Relaxed structures from a DFT study of a Si vacancy near the interface of SiO2 on Si(001) under 1.5% biaxial compression

They can include metastable forms and reference structures, such as a clean host or a free molecule. Learned potentials proposed many of the starting structures, and made any amorphous part.

A periodic cell (H6O69Si132), relaxed in r2SCAN:
207
Lattice="10.7253 0 0 0 10.7253 0 0.5164 0.1638 30.357" pbc="T T T"
O 2.784 8.068 0.169
O 8.194 2.671 0.26
Si 4.384 4.042 0.649
Si 1.638 6.984 0.637
Si 3.896 9.185 0.648
Si 1.285 1.312 0.761
Si 7.155 1.523 0.822
Si 9.307 3.734 0.848
Si 7.353 7.268 0.832
Si 9.024 8.985 0.834
Si 2.795 5.315 1.885
Si 2.807 0.048 2.013
Si 8.219 5.433 2.042
Si 0.119 8.084 2.039
Si 5.501 8.099 2.006
Si 5.618 2.733 2.121
Si 10.754 2.584 2.24
Si 8.199 10.708 2.204
Si 4.17 6.657 3.331
Si 4.184 1.369 3.397
Si 1.474 4.031 3.383
Si 1.456 9.439 3.42
Si 6.909 4.081 3.505
Si 9.582 6.697 3.457
Si 6.754 9.422 3.491
Si 9.488 1.296 3.653
Si 2.826 8.033 4.725
Si 2.826 2.702 4.763
Si 0.163 5.355 4.828
Si 5.506 5.396 4.816
Si 8.169 8.048 4.793
Si 5.478 0.05 4.857
Si 0.15 10.687 4.914
Si 8.179 2.724 4.971
Si 1.485 1.379 6.177
Si 4.173 4.023 6.156
Si 1.499 6.713 6.161
Si 6.85 6.733 6.218
Si 9.496 9.346 6.239
Si 4.138 9.385 6.153
Si 6.836 1.3 6.296
Si 9.535 4.129 6.308
Si 2.809 5.349 7.521
Si 2.842 10.759 7.514
Si 5.528 2.729 7.569
Si 10.84 2.669 7.576
Si 0.168 8.046 7.576
Si 5.464 8.045 7.568
Si 8.236 5.57 7.734
Si 8.134 10.576 7.71
Si 9.503 1.302 8.947
Si 4.171 1.367 8.879
Si 1.466 4.025 8.897
Si 6.878 4.078 8.935
Si 4.121 6.683 8.91
Si 1.522 9.419 8.88
Si 6.78 9.157 9.149
Si 9.568 7.036 9.227
Si 2.829 2.688 10.278
Si 8.174 2.683 10.303
Si 5.502 5.39 10.277
Si 10.882 5.384 10.296
Si 2.806 8.054 10.286
Si 5.453 10.729 10.288
Si 10.876 10.676 10.272
Si 9.508 9.009 11.216
Si 6.839 6.965 11.353
Si 1.476 1.345 11.62
Si 4.212 3.996 11.645
Si 6.808 1.319 11.651
Si 9.52 4.059 11.651
Si 1.554 6.623 11.672
Si 4.082 9.46 11.67
Si 8.146 10.446 12.704
Si 8.151 5.527 12.861
Si 10.8 7.94 12.88
Si 5.485 8.079 12.892
Si 10.87 2.665 12.978
Si 2.915 5.31 13.048
Si 2.78 0.071 13.075
Si 5.505 2.695 13.092
Si 9.448 1.145 14.053
Si 1.395 9.289 14.207
Si 4.261 6.749 14.339
Si 6.811 9.345 14.321
Si 1.54 3.963 14.375
Si 6.882 4.158 14.35
Si 9.494 6.701 14.395
Si 4.14 1.385 14.512
Si 8.237 2.579 15.474
Si 10.72 10.558 15.509
Si 2.78 8.048 15.593
Si 10.902 5.318 15.682
Si 5.73 5.651 15.803
Si 8.135 8.059 15.775
Si 5.511 10.704 15.762
Si 3.001 2.904 15.929
O 1.037 0.875 16.227
Si 9.893 3.563 16.807
Si 7.138 1.158 16.996
Si 4.17 4.551 17.027
Si 1.75 6.487 16.982
Si 3.929 9.48 17.009
Si 9.262 9.611 17.052
Si 0.767 1.98 17.383
O 2.288 2.563 17.427
Si 6.82 7.027 17.442
O 2.965 5.544 17.538
O 8.226 10.785 17.554
H 3.024 10.458 17.674
H 9.323 3.919 18.114
O 6.63 2.007 18.291
O 1.092 7.17 18.302
O 4.912 4.012 18.372
O 9.803 8.877 18.419
Si 5.253 8.404 18.569
O 10.947 1.215 18.7
Si 6.205 3.355 19.069
O 9.475 6.297 19.117
Si 10.488 7.57 19.107
O 7.456 4.385 19.156
Si 7.894 5.945 19.336
O 5.846 9.684 19.44
O 4.63 7.384 19.711
Si 10.708 1.233 20.296
O 5.772 3.003 20.568
O 10.935 7.977 20.606
O 9.135 1.178 20.723
O 0.627 2.594 20.841
O 7.659 6.282 20.927
Si 5.509 10.238 20.933
O 0.685 10.618 20.886
O 4.487 0.76 20.99
O 3.194 3.006 21.243
Si 4.453 7.505 21.325
Si 4.622 2.308 21.451
Si 10.777 9.28 21.546
O 6.874 10.749 21.605
O 2.939 7.123 21.723
Si 8.441 0.217 21.841
Si 1.703 3.288 21.811
O 1.442 4.898 21.754
O 4.819 9.024 21.755
O 9.183 9.507 21.765
O 5.417 6.505 22.14
Si 6.936 6.015 22.363
Si 2.244 5.986 22.635
O 6.945 4.454 22.815
O 5.134 2.477 22.983
O 0.779 9.064 22.96
O 8.652 0.83 23.317
O 1.461 2.655 23.278
O 3.385 5.151 23.421
O 7.589 6.863 23.583
Si 6.15 3.438 23.807
O 1.315 6.649 23.77
H 1.909 3.023 24.045
Si 0.644 8.05 24.203
O 9.833 7.759 24.525
O 7.156 2.51 24.654
Si 7.999 1.139 24.755
O 5.322 4.31 24.894
Si 3.876 5.017 24.944
Si 8.434 7.115 24.942
O 7.046 10.627 25.221
O 1.343 8.695 25.486
O 2.759 4.064 25.638
O 3.981 6.46 25.647
O 8.641 5.713 25.745
O 9.211 1.358 25.8
O 7.747 8.173 25.959
O 5.259 8.759 26.085
Si 6.743 9.406 26.246
H 2.817 10.554 26.338
O 0.748 2.619 26.495
Si 4.398 7.556 26.763
Si 2.063 9.372 26.761
Si 9.972 2.183 26.953
Si 2.031 3.48 26.955
Si 8.835 5.141 27.249
O 9.161 3.552 27.262
O 3.07 8.243 27.376
O 3.071 2.516 27.725
O 5.193 4.106 27.746
O 6.884 9.992 27.758
O 1.649 4.713 27.922
O 5.244 6.776 27.909
O 0.957 9.805 27.857
O 10.055 5.956 27.967
O 5.374 1.411 28.056
O 7.481 5.376 28.089
O 10.1 1.197 28.233
Si 4.534 2.752 28.363
Si 5.914 5.4 28.433
Si 6.107 0.19 28.838
Si 0.577 5.452 28.878
Si 10.816 10.64 28.93
O 9.744 9.636 29.618
O 5.023 10.011 29.634
O 1.344 6.644 29.651
H 7.607 7.195 29.752
O 7.135 0.854 29.883
O 10.726 4.383 29.937
O 4.436 3.016 29.959
O 5.709 5.286 30.047
O 1.016 0.407 30.156
H 2.336 2.514 30.233

A periodic cell (H6O69Si132, charge -3, net moment 1 μB), relaxed in r2SCAN:
207
Lattice="10.7253 0 0 0 10.7253 0 0.5164 0.1638 30.357" pbc="T T T"
O 2.783 8.06 0.132
O 8.189 2.659 0.23
Si 1.638 6.984 0.64
Si 3.892 9.177 0.645
Si 4.378 4.032 0.657
Si 1.293 1.305 0.755
Si 7.147 1.52 0.82
Si 9.297 3.723 0.841
Si 7.349 7.266 0.806
Si 9.023 8.966 0.822
Si 2.788 5.306 1.874
Si 2.805 0.038 2.006
Si 8.216 5.436 2.012
Si 0.127 8.085 2.038
Si 5.499 8.09 1.993
Si 5.611 2.725 2.119
Si 10.75 2.57 2.221
Si 8.183 10.679 2.175
Si 4.161 6.652 3.321
Si 4.178 1.355 3.401
Si 1.475 4.013 3.373
Si 9.581 6.691 3.443
Si 1.474 9.426 3.435
Si 6.909 4.101 3.475
Si 6.739 9.413 3.496
Si 9.491 1.245 3.609
Si 2.872 8.048 4.748
Si 2.817 2.69 4.772
Si 0.178 5.348 4.811
Si 5.5 5.404 4.805
Si 8.168 8.034 4.786
Si 5.453 0.037 4.872
Si 8.159 2.677 4.865
Si 0.137 10.656 4.918
Si 1.496 1.334 6.188
Si 6.86 1.311 6.246
Si 4.154 4.039 6.158
Si 9.554 3.999 6.187
Si 1.51 6.726 6.152
Si 6.796 6.771 6.214
Si 4.244 9.304 6.247
Si 9.408 9.402 6.25
Si 5.486 2.682 7.534
Si 8.175 5.365 7.5
Si 10.82 8.031 7.513
Si 2.845 10.691 7.53
Si 10.841 2.629 7.577
Si 2.86 5.415 7.552
Si 7.866 10.477 7.726
Si 5.838 8.302 7.765
Si 9.393 1.238 8.831
Si 4.268 6.814 8.835
Si 4.228 1.268 8.909
Si 1.488 4.022 8.865
Si 6.838 4.029 8.901
Si 9.427 6.759 8.903
Si 1.444 9.377 8.888
Si 7.852 8.214 9.984
Si 5.715 10.591 10.118
Si 2.842 2.653 10.24
Si 10.836 5.369 10.223
Si 2.844 8.069 10.243
Si 10.784 10.7 10.242
Si 8.155 2.647 10.269
Si 5.498 5.395 10.253
Si 9.343 9.304 11.48
Si 1.461 1.318 11.584
Si 6.716 1.348 11.618
Si 4.169 4.028 11.618
Si 9.519 4.02 11.614
Si 1.476 6.693 11.588
Si 6.88 6.76 11.57
Si 4.196 9.498 11.553
Si 10.732 7.986 12.866
Si 5.487 8.099 12.896
Si 8.073 10.679 12.897
Si 10.882 2.669 12.959
Si 2.851 5.378 12.989
Si 8.175 5.379 12.984
Si 2.808 10.752 13.006
Si 5.462 2.735 13.086
Si 9.435 1.289 14.185
Si 1.373 9.301 14.186
Si 1.534 3.994 14.343
Si 4.214 6.8 14.317
Si 6.845 4.112 14.435
Si 9.498 6.694 14.409
Si 6.764 9.381 14.371
Si 4.112 1.381 14.481
Si 10.712 10.585 15.507
Si 8.208 2.636 15.649
Si 2.741 8.074 15.614
Si 10.916 5.331 15.697
Si 5.691 5.688 15.781
Si 8.126 8.062 15.772
Si 5.467 10.734 15.812
Si 2.997 2.919 15.884
O 1.058 0.833 16.291
Si 9.92 3.612 16.892
Si 4.165 4.559 16.994
Si 1.758 6.483 16.998
Si 3.891 9.494 17.046
Si 9.256 9.607 17.041
Si 7.123 1.135 17.072
Si 0.787 1.998 17.377
O 2.302 2.587 17.412
Si 6.791 7.045 17.429
O 2.973 5.542 17.57
O 8.202 10.74 17.615
H 2.993 10.42 17.793
O 4.915 3.968 18.327
H 9.539 3.981 18.269
O 6.624 1.94 18.42
O 1.097 7.123 18.354
O 9.837 8.884 18.416
Si 5.248 8.413 18.564
O 10.981 1.261 18.731
Si 6.194 3.35 19.066
O 7.45 4.378 19.142
O 9.442 6.319 19.144
Si 10.481 7.567 19.103
Si 7.855 5.954 19.302
O 5.843 9.691 19.464
O 4.648 7.4 19.747
Si 10.689 1.255 20.301
O 5.729 3.091 20.588
O 10.913 7.983 20.617
O 9.11 1.188 20.714
O 0.572 2.607 20.914
O 7.607 6.273 20.911
Si 5.491 10.266 20.93
O 0.656 10.638 20.906
O 4.48 0.8 20.981
O 3.152 3.012 21.264
Si 4.453 7.542 21.345
Si 4.599 2.346 21.447
Si 10.748 9.29 21.539
O 6.848 10.777 21.629
O 2.937 7.151 21.742
Si 8.419 0.234 21.834
Si 1.671 3.311 21.841
O 1.425 4.923 21.759
O 4.786 9.072 21.776
O 9.154 9.519 21.771
O 5.414 6.568 22.206
Si 6.929 6.035 22.359
Si 2.233 6.01 22.634
O 6.924 4.477 22.833
O 5.104 2.501 22.987
O 0.753 9.083 22.957
O 8.643 0.856 23.307
O 1.446 2.712 23.326
O 3.37 5.169 23.42
O 7.642 6.873 23.558
Si 6.127 3.454 23.809
O 1.293 6.665 23.767
H 1.906 3.095 24.081
Si 0.648 8.078 24.206
O 7.127 2.512 24.65
O 9.845 7.803 24.578
Si 7.984 1.146 24.746
O 5.301 4.326 24.897
Si 3.855 5.03 24.947
Si 8.445 7.125 24.942
O 7.038 10.622 25.198
O 1.4 8.727 25.452
O 2.733 4.071 25.621
O 3.951 6.474 25.643
O 8.653 5.718 25.727
O 9.198 1.369 25.783
O 7.722 8.17 25.944
O 5.244 8.762 26.07
Si 6.727 9.411 26.239
H 2.846 10.572 26.361
O 0.737 2.619 26.486
Si 4.388 7.561 26.766
Si 2.073 9.393 26.763
Si 9.96 2.184 26.949
Si 2.018 3.484 26.953
O 9.148 3.555 27.233
Si 8.836 5.146 27.241
O 3.065 8.254 27.379
O 3.071 2.519 27.692
O 5.188 4.104 27.716
O 6.874 10.004 27.737
O 0.928 9.822 27.805
O 1.639 4.724 27.9
O 10.057 5.959 27.945
O 5.24 6.769 27.888
O 5.358 1.404 28.02
O 7.468 5.379 28.047
O 10.078 1.189 28.212
Si 4.532 2.75 28.351
Si 5.908 5.391 28.429
Si 6.092 0.193 28.835
Si 0.569 5.452 28.884
Si 10.806 10.637 28.923
O 1.338 6.644 29.636
O 9.746 9.622 29.589
O 5.011 10.001 29.603
H 7.596 7.214 29.719
O 7.125 0.875 29.847
O 4.436 3.018 29.932
O 10.703 4.359 29.894
O 5.709 5.268 30.027
O 1.035 0.415 30.104
H 2.343 2.497 30.212

A periodic cell (H6O69Si132, charge +2), relaxed in HSE06:
207
Lattice="10.7253 0 0 0 10.7253 0 0.5164 0.1638 30.357" pbc="T T T"
O 2.787 8.083 0.188
O 8.192 2.698 0.275
Si 4.375 4.068 0.625
Si 1.638 6.999 0.623
Si 3.899 9.201 0.64
Si 1.275 1.318 0.737
Si 7.152 1.545 0.803
Si 9.309 3.756 0.841
Si 7.35 7.293 0.827
Si 9.022 9.004 0.817
Si 2.796 5.339 1.879
Si 2.802 0.065 1.992
Si 8.22 5.464 2.022
Si 0.117 8.103 2.025
Si 5.496 8.115 2.003
Si 5.609 2.755 2.096
Si 0.041 2.608 2.225
Si 8.196 10.728 2.183
Si 4.157 6.678 3.322
Si 4.17 1.396 3.368
Si 1.478 4.052 3.373
Si 9.586 6.717 3.439
Si 1.462 9.46 3.396
Si 6.895 4.13 3.457
Si 6.745 9.448 3.468
Si 9.492 1.313 3.619
Si 2.813 8.052 4.718
Si 5.457 0.075 4.824
Si 2.824 2.723 4.754
Si 0.172 5.38 4.816
Si 5.491 5.416 4.792
Si 8.165 8.072 4.754
Si 8.184 2.782 4.884
Si 0.166 10.714 4.877
Si 4.155 4.061 6.145
Si 4.124 9.416 6.134
Si 1.49 1.392 6.164
Si 6.8 1.416 6.18
Si 1.486 6.738 6.169
Si 6.851 6.75 6.168
Si 9.504 9.372 6.173
Si 9.544 4.124 6.261
Si 8.206 0.056 7.515
Si 5.497 2.752 7.549
Si 2.826 5.397 7.534
Si 5.486 8.061 7.536
Si 2.809 10.749 7.52
Si 0.141 2.705 7.559
Si 10.838 8.065 7.568
Si 8.191 5.519 7.656
Si 6.723 9.561 8.801
Si 4.147 1.378 8.852
Si 9.521 1.358 8.933
Si 1.478 4.052 8.893
Si 6.875 4.054 8.921
Si 4.151 6.735 8.929
Si 1.478 9.403 8.887
Si 9.501 6.912 9.124
Si 5.453 0.059 10.313
Si 2.794 2.664 10.283
Si 8.166 2.684 10.308
Si 5.501 5.362 10.254
Si 10.855 5.375 10.308
Si 2.779 8.05 10.286
Si 10.787 10.63 10.255
Si 9.346 9.037 11.305
Si 1.446 1.273 11.612
Si 4.097 9.428 11.636
Si 6.799 1.359 11.684
Si 4.183 3.98 11.658
Si 9.546 3.997 11.665
Si 1.517 6.633 11.674
Si 6.722 6.561 11.829
Si 8.086 10.487 12.784
Si 10.726 7.91 12.88
Si 10.89 2.617 12.989
Si 2.888 5.312 13.042
Si 5.496 8.139 12.96
Si 5.473 2.692 13.123
Si 8.237 5.327 13.077
Si 2.78 10.743 13.063
Si 9.451 1.143 14.096
Si 1.366 9.252 14.196
Si 1.541 3.939 14.377
Si 4.267 6.701 14.354
Si 6.812 9.355 14.416
Si 4.118 1.345 14.515
Si 6.838 4.054 14.491
Si 9.513 6.682 14.482
Si 10.718 10.532 15.529
Si 8.243 2.52 15.562
Si 2.766 8.01 15.584
Si 10.923 5.276 15.714
Si 5.733 5.65 15.846
Si 8.125 8.025 15.826
Si 5.478 10.698 15.817
Si 2.997 2.876 15.925
O 1.036 0.855 16.223
Si 9.909 3.536 16.85
Si 4.17 4.515 17.039
Si 1.759 6.442 17.011
Si 3.895 9.444 17.018
Si 7.13 1.112 17.067
Si 9.27 9.579 17.083
Si 0.782 1.944 17.403
O 2.299 2.531 17.413
Si 6.815 7.009 17.497
O 2.971 5.504 17.55
O 8.21 10.722 17.577
H 2.961 10.404 17.662
H 9.356 3.921 18.153
O 6.648 1.974 18.345
O 4.945 3.964 18.342
O 1.095 7.144 18.303
O 9.829 8.841 18.418
Si 5.226 8.394 18.595
O 10.959 1.18 18.706
Si 6.217 3.335 19.101
O 7.467 4.367 19.148
O 9.482 6.285 19.13
Si 10.505 7.548 19.138
Si 7.913 5.914 19.38
O 5.803 9.692 19.421
O 4.615 7.374 19.72
Si 10.727 1.223 20.313
O 5.756 3.022 20.587
O 10.956 7.981 20.615
O 9.156 1.169 20.728
O 0.645 2.598 20.81
Si 5.507 10.238 20.935
O 0.71 10.614 20.898
O 4.501 0.767 20.993
O 7.668 6.251 20.951
O 3.19 2.996 21.265
Si 4.447 7.503 21.342
Si 4.616 2.307 21.477
Si 10.8 9.282 21.567
O 6.897 10.72 21.563
O 2.938 7.117 21.728
O 4.815 9.025 21.746
Si 8.453 0.209 21.843
Si 1.696 3.286 21.816
O 1.445 4.896 21.762
O 9.208 9.508 21.77
O 5.429 6.515 22.136
Si 6.934 6.008 22.391
Si 2.245 5.983 22.646
O 6.927 4.452 22.834
O 5.138 2.464 22.998
O 0.797 9.061 22.976
O 8.634 0.831 23.311
O 1.421 2.64 23.266
O 3.393 5.156 23.421
O 7.585 6.86 23.599
Si 6.142 3.432 23.827
O 1.323 6.648 23.779
H 1.845 2.999 24.048
Si 0.645 8.044 24.216
O 9.833 7.747 24.507
O 7.156 2.512 24.664
Si 7.999 1.143 24.755
O 5.304 4.293 24.909
Si 3.871 5.019 24.947
Si 8.438 7.121 24.95
O 7.05 10.635 25.226
O 1.315 8.684 25.513
O 2.74 4.084 25.635
O 3.991 6.46 25.645
O 9.215 1.367 25.792
O 8.64 5.725 25.761
O 7.766 8.191 25.96
O 5.275 8.757 26.076
Si 6.749 9.412 26.241
H 2.81 10.556 26.305
O 0.746 2.627 26.494
Si 4.407 7.56 26.75
Si 2.068 9.375 26.755
Si 9.972 2.19 26.942
Si 2.025 3.491 26.947
O 9.166 3.558 27.268
Si 8.836 5.144 27.255
O 3.087 8.255 27.366
O 3.072 2.534 27.715
O 5.206 4.114 27.755
O 6.874 10.004 27.756
O 1.645 4.712 27.929
O 5.249 6.782 27.902
O 0.993 9.819 27.881
O 10.052 5.959 27.982
O 5.364 1.427 28.078
O 7.49 5.382 28.108
O 10.104 1.198 28.221
Si 4.527 2.771 28.358
Si 5.921 5.413 28.426
Si 6.109 0.204 28.83
Si 0.58 5.461 28.872
Si 10.815 10.645 28.918
O 9.743 9.634 29.607
O 1.351 6.649 29.653
O 5.04 10.028 29.65
H 7.599 7.211 29.752
O 7.136 0.868 29.882
O 4.404 3.05 29.955
O 10.742 4.41 29.959
O 5.705 5.309 30.045
O 0.963 0.411 30.188
H 2.342 2.492 30.193

A periodic cell (H6O69Si132, charge +1, net moment 1 μB), relaxed in HSE06:
207
Lattice="10.7253 0 0 0 10.7253 0 0.5164 0.1638 30.357" pbc="T T T"
O 2.791 8.086 0.19
O 8.195 2.701 0.279
Si 4.381 4.073 0.639
Si 1.643 7.002 0.637
Si 1.283 1.326 0.747
Si 3.902 9.203 0.652
Si 7.156 1.549 0.816
Si 7.358 7.304 0.839
Si 9.031 9.014 0.835
Si 9.31 3.761 0.853
Si 2.802 5.343 1.891
Si 2.807 0.069 2.001
Si 8.226 5.471 2.034
Si 0.124 8.107 2.037
Si 5.502 8.12 2.013
Si 5.616 2.761 2.108
Si 8.202 0.012 2.199
Si 0.043 2.61 2.232
Si 4.166 6.683 3.335
Si 4.176 1.4 3.379
Si 1.481 4.056 3.383
Si 1.468 9.464 3.408
Si 6.902 4.137 3.47
Si 9.594 6.72 3.454
Si 6.754 9.452 3.48
Si 9.495 1.326 3.637
Si 2.82 8.055 4.727
Si 5.468 0.081 4.834
Si 2.831 2.728 4.763
Si 0.18 5.385 4.83
Si 5.499 5.421 4.808
Si 8.172 8.076 4.768
Si 8.193 2.8 4.906
Si 0.17 10.72 4.887
Si 4.131 9.421 6.141
Si 1.494 1.4 6.173
Si 6.81 1.424 6.191
Si 4.161 4.063 6.157
Si 1.497 6.743 6.18
Si 6.86 6.755 6.188
Si 9.516 9.373 6.185
Si 9.545 4.152 6.291
Si 8.214 0.059 7.524
Si 2.833 5.399 7.546
Si 5.478 8.057 7.544
Si 2.82 10.758 7.523
Si 0.143 2.712 7.567
Si 5.511 2.761 7.562
Si 10.852 8.065 7.58
Si 8.205 5.554 7.703
Si 6.706 9.577 8.792
Si 4.151 1.388 8.859
Si 9.533 1.36 8.943
Si 1.476 4.06 8.904
Si 6.872 4.075 8.94
Si 4.165 6.718 8.95
Si 1.496 9.411 8.887
Si 9.502 6.997 9.186
Si 5.445 0.055 10.325
Si 2.799 2.673 10.295
Si 8.173 2.689 10.308
Si 5.526 5.378 10.305
Si 10.847 5.384 10.312
Si 2.789 8.05 10.289
Si 10.809 10.633 10.262
Si 9.366 8.996 11.232
Si 1.457 1.274 11.614
Si 6.805 1.354 11.679
Si 4.193 3.986 11.652
Si 9.539 4.009 11.676
Si 1.524 6.625 11.673
Si 6.882 6.702 11.66
Si 4.113 9.407 11.656
Si 8.089 10.447 12.743
Si 10.721 7.9 12.866
Si 5.498 8.055 12.939
Si 10.883 2.61 12.981
Si 2.889 5.3 13.047
Si 8.183 5.336 13.042
Si 5.471 2.685 13.119
Si 2.782 10.729 13.062
Si 9.44 1.12 14.066
Si 1.355 9.243 14.188
Si 1.533 3.93 14.371
Si 4.243 6.716 14.353
Si 9.495 6.655 14.449
Si 6.794 9.326 14.371
Si 4.118 1.336 14.51
Si 6.847 4.051 14.468
Si 8.228 2.495 15.536
Si 10.703 10.522 15.511
Si 2.739 7.999 15.592
Si 10.911 5.269 15.702
Si 5.713 5.631 15.829
Si 8.118 8.013 15.797
Si 5.483 10.677 15.794
Si 2.991 2.867 15.917
O 1.02 0.834 16.226
Si 9.891 3.521 16.82
Si 7.13 1.091 17.048
Si 4.162 4.505 17.03
Si 1.745 6.43 17.009
Si 3.889 9.437 17.005
Si 9.256 9.558 17.06
Si 0.767 1.94 17.386
O 2.286 2.519 17.406
O 2.963 5.494 17.547
Si 6.801 6.999 17.469
O 8.2 10.698 17.578
H 2.982 10.411 17.666
H 9.332 3.897 18.124
O 6.644 1.958 18.33
O 4.922 3.94 18.344
O 1.088 7.105 18.324
O 9.829 8.824 18.398
Si 5.222 8.383 18.577
O 10.95 1.195 18.707
Si 6.207 3.317 19.081
O 7.45 4.357 19.142
O 9.463 6.271 19.128
Si 10.489 7.53 19.125
Si 7.888 5.909 19.354
O 5.795 9.681 19.419
O 4.619 7.368 19.72
Si 10.716 1.222 20.306
O 5.758 3.003 20.577
O 10.928 7.969 20.61
O 9.145 1.171 20.728
O 0.636 2.584 20.836
O 7.646 6.246 20.934
Si 5.496 10.232 20.924
O 0.691 10.605 20.886
O 4.486 0.759 20.993
O 3.189 2.998 21.263
Si 4.446 7.502 21.336
Si 4.614 2.301 21.466
Si 10.778 9.274 21.551
O 6.881 10.723 21.561
O 2.935 7.112 21.725
O 4.806 9.024 21.747
Si 8.438 0.209 21.836
Si 1.697 3.281 21.821
O 1.438 4.889 21.767
O 9.189 9.505 21.768
O 5.424 6.523 22.152
Si 6.931 6.009 22.378
Si 2.239 5.982 22.642
O 6.921 4.454 22.831
O 5.134 2.463 22.99
O 0.779 9.059 22.961
O 8.621 0.828 23.308
O 1.442 2.644 23.28
O 3.384 5.158 23.426
O 7.602 6.854 23.587
Si 6.136 3.431 23.818
O 1.314 6.651 23.773
H 1.87 3.017 24.053
Si 0.643 8.051 24.207
O 9.836 7.76 24.53
O 7.15 2.514 24.66
Si 7.995 1.147 24.753
O 5.299 4.29 24.905
Si 3.87 5.022 24.948
Si 8.438 7.122 24.947
O 7.049 10.641 25.236
O 1.335 8.7 25.49
O 2.74 4.09 25.643
O 3.997 6.463 25.646
O 9.217 1.38 25.782
O 8.643 5.73 25.762
O 7.75 8.189 25.952
O 5.267 8.766 26.089
Si 6.746 9.416 26.248
H 2.816 10.56 26.325
O 0.75 2.63 26.504
Si 4.405 7.562 26.756
Si 2.067 9.377 26.754
Si 9.972 2.194 26.942
Si 2.028 3.495 26.957
O 9.166 3.562 27.267
Si 8.84 5.15 27.257
O 3.076 8.249 27.365
O 3.08 2.539 27.721
O 5.215 4.115 27.758
O 6.877 10.006 27.762
O 1.647 4.716 27.937
O 5.248 6.783 27.905
O 0.975 9.814 27.866
O 10.058 5.962 27.982
O 5.369 1.428 28.084
O 7.492 5.39 28.107
O 10.096 1.194 28.214
Si 4.535 2.774 28.367
Si 5.924 5.416 28.433
Si 6.114 0.206 28.842
Si 0.582 5.465 28.883
Si 10.819 10.65 28.918
O 9.755 9.647 29.622
O 1.355 6.65 29.662
O 5.043 10.028 29.655
H 7.611 7.223 29.763
O 7.14 0.873 29.889
O 4.414 3.056 29.961
O 10.736 4.412 29.96
O 5.71 5.312 30.049
O 0.994 0.432 30.158
H 2.354 2.515 30.221
